Relaxed structures: Ta7Cu6

In Ta7Cu6, one Ta atom in 28 (12-fold site) was replaced by Zr or Hf. All runs used one cell of 52 atoms, in which the atoms and the lattice relaxed.

Ta7Cu6 (R-3m), relaxed in HSEsol:
{"group": "R-3m", "cell": {"a": 4.936, "c": 27.157}, "sites": [["Cu", "18h", 0.0055, 0.5028, 0.4109], ["Ta", "3a", 0, 0, 0], ["Ta", "6c", 0, 0, 0.1616], ["Ta", "6c", 0, 0, 0.349], ["Ta", "6c", 0, 0, 0.4537]]}

Ta7Cu6 (R-3m), relaxed in HSE06:
{"group": "R-3m", "cell": {"a": 4.979, "c": 27.407}, "sites": [["Cu", "18h", 0.0054, 0.5027, 0.4109], ["Ta", "3a", 0, 0, 0], ["Ta", "6c", 0, 0, 0.1615], ["Ta", "6c", 0, 0, 0.3492], ["Ta", "6c", 0, 0, 0.4538]]}

Zr substituting for Ta (12-fold site) in Ta7Cu6 (R-3m), 1 in 28, relaxed in r2SCAN:
{"group": "R-3m", "cell": {"a": 9.933, "c": 27.324}, "sites": [["Cu", "18h", 0.082, 0.1639, 0.2555], ["Cu", "18h", 0.0856, 0.1712, 0.0791], ["Cu", "36i", 0.0025, 0.2512, 0.5888], ["Ta", "6c", 0, 0, 0.1629], ["Ta", "6c", 0, 0, 0.3488], ["Ta", "6c", 0, 0, 0.4535], ["Ta", "9e", 0, 0.5, 0], ["Ta", "18h", 0.0002, 0.5001, 0.1622], ["Ta", "18h", 0.0006, 0.5003, 0.4535], ["Ta", "18h", 0.0047, 0.5023, 0.3486], ["Zr", "3a", 0, 0, 0]]}

Zr substituting for Ta (12-fold site) in Ta7Cu6 (R-3m), 1 in 28, relaxed in PBEsol:
{"group": "R-3m", "cell": {"a": 9.865, "c": 27.236}, "sites": [["Cu", "18h", 0.0821, 0.1641, 0.2553], ["Cu", "18h", 0.0854, 0.1707, 0.0792], ["Cu", "36i", 0.0023, 0.2512, 0.5886], ["Ta", "6c", 0, 0, 0.1634], ["Ta", "6c", 0, 0, 0.3486], ["Ta", "6c", 0, 0, 0.4536], ["Ta", "9e", 0, 0.5, 0], ["Ta", "18h", 0.0001, 0.5001, 0.1627], ["Ta", "18h", 0.0006, 0.5003, 0.4535], ["Ta", "18h", 0.0045, 0.5022, 0.3484], ["Zr", "3a", 0, 0, 0]]}

Zr substituting for Ta (12-fold site) in Ta7Cu6 (R-3m), 1 in 28, relaxed in HSEsol:
{"group": "R-3m", "cell": {"a": 9.886, "c": 27.194}, "sites": [["Cu", "18h", 0.082, 0.164, 0.2557], ["Cu", "18h", 0.0855, 0.171, 0.0787], ["Cu", "36i", 0.0026, 0.2513, 0.5891], ["Ta", "6c", 0, 0, 0.1623], ["Ta", "6c", 0, 0, 0.3493], ["Ta", "6c", 0, 0, 0.4538], ["Ta", "9e", 0, 0.5, 0], ["Ta", "18h", 0.0002, 0.5001, 0.1615], ["Ta", "18h", 0.0007, 0.5003, 0.4538], ["Ta", "18h", 0.0047, 0.5024, 0.3491], ["Zr", "3a", 0, 0, 0]]}

Zr substituting for Ta (12-fold site) in Ta7Cu6 (R-3m), 1 in 28, relaxed in HSE06:
{"group": "R-3m", "cell": {"a": 9.972, "c": 27.45}, "sites": [["Cu", "18h", 0.082, 0.1641, 0.2557], ["Cu", "18h", 0.0854, 0.1709, 0.0788], ["Cu", "36i", 0.0026, 0.2513, 0.5891], ["Ta", "6c", 0, 0, 0.1621], ["Ta", "6c", 0, 0, 0.3494], ["Ta", "6c", 0, 0, 0.4539], ["Ta", "9e", 0, 0.5, 0], ["Ta", "18h", 0.0002, 0.5001, 0.1613], ["Ta", "18h", 0.0007, 0.5003, 0.4539], ["Ta", "18h", 0.005, 0.5025, 0.3493], ["Zr", "3a", 0, 0, 0]]}

Hf substituting for Ta (12-fold site) in Ta7Cu6 (R-3m), 1 in 28, relaxed in r2SCAN:
{"group": "R-3m", "cell": {"a": 9.932, "c": 27.299}, "sites": [["Cu", "18h", 0.082, 0.1639, 0.2555], ["Cu", "18h", 0.0854, 0.1708, 0.0785], ["Cu", "36i", 0.0025, 0.2512, 0.5887], ["Hf", "3a", 0, 0, 0], ["Ta", "6c", 0, 0, 0.1627], ["Ta", "6c", 0, 0, 0.3488], ["Ta", "6c", 0, 0, 0.4536], ["Ta", "9e", 0, 0.5, 0], ["Ta", "18h", 0.0001, 0.5, 0.8377], ["Ta", "18h", 0.0004, 0.5002, 0.4534], ["Ta", "18h", 0.0044, 0.5022, 0.3485]]}

Hf substituting for Ta (12-fold site) in Ta7Cu6 (R-3m), 1 in 28, relaxed in PBEsol:
{"group": "R-3m", "cell": {"a": 9.865, "c": 27.213}, "sites": [["Cu", "18h", 0.0821, 0.1641, 0.2553], ["Cu", "18h", 0.0852, 0.1705, 0.0787], ["Cu", "36i", 0.0024, 0.2512, 0.5886], ["Hf", "3a", 0, 0, 0], ["Ta", "6c", 0, 0, 0.1632], ["Ta", "6c", 0, 0, 0.3487], ["Ta", "6c", 0, 0, 0.4536], ["Ta", "9e", 0, 0.5, 0], ["Ta", "18h", 0.0001, 0.5001, 0.8372], ["Ta", "18h", 0.0004, 0.5002, 0.4535], ["Ta", "18h", 0.0042, 0.5021, 0.3484]]}

Hf substituting for Ta (12-fold site) in Ta7Cu6 (R-3m), 1 in 28, relaxed in HSEsol:
{"group": "R-3m", "cell": {"a": 9.886, "c": 27.174}, "sites": [["Cu", "18h", 0.082, 0.1639, 0.2557], ["Cu", "18h", 0.0854, 0.1708, 0.0783], ["Cu", "36i", 0.0026, 0.2513, 0.589], ["Hf", "3a", 0, 0, 0], ["Ta", "6c", 0, 0, 0.1621], ["Ta", "6c", 0, 0, 0.3493], ["Ta", "6c", 0, 0, 0.4538], ["Ta", "9e", 0, 0.5, 0], ["Ta", "18h", 0, 0.5, 0.8384], ["Ta", "18h", 0.0005, 0.5002, 0.4538], ["Ta", "18h", 0.0047, 0.5024, 0.349]]}

Hf substituting for Ta (12-fold site) in Ta7Cu6 (R-3m), 1 in 28, relaxed in HSE06:
{"group": "R-3m", "cell": {"a": 9.973, "c": 27.43}, "sites": [["Cu", "18h", 0.082, 0.164, 0.2557], ["Cu", "18h", 0.0854, 0.1707, 0.0783], ["Cu", "36i", 0.0025, 0.2513, 0.589], ["Hf", "3a", 0, 0, 0], ["Ta", "6c", 0, 0, 0.1619], ["Ta", "6c", 0, 0, 0.3495], ["Ta", "6c", 0, 0, 0.454], ["Ta", "9e", 0, 0.5, 0], ["Ta", "18h", 0.0001, 0.5, 0.8386], ["Ta", "18h", 0.0005, 0.5003, 0.4539], ["Ta", "18h", 0.005, 0.5025, 0.3492]]}
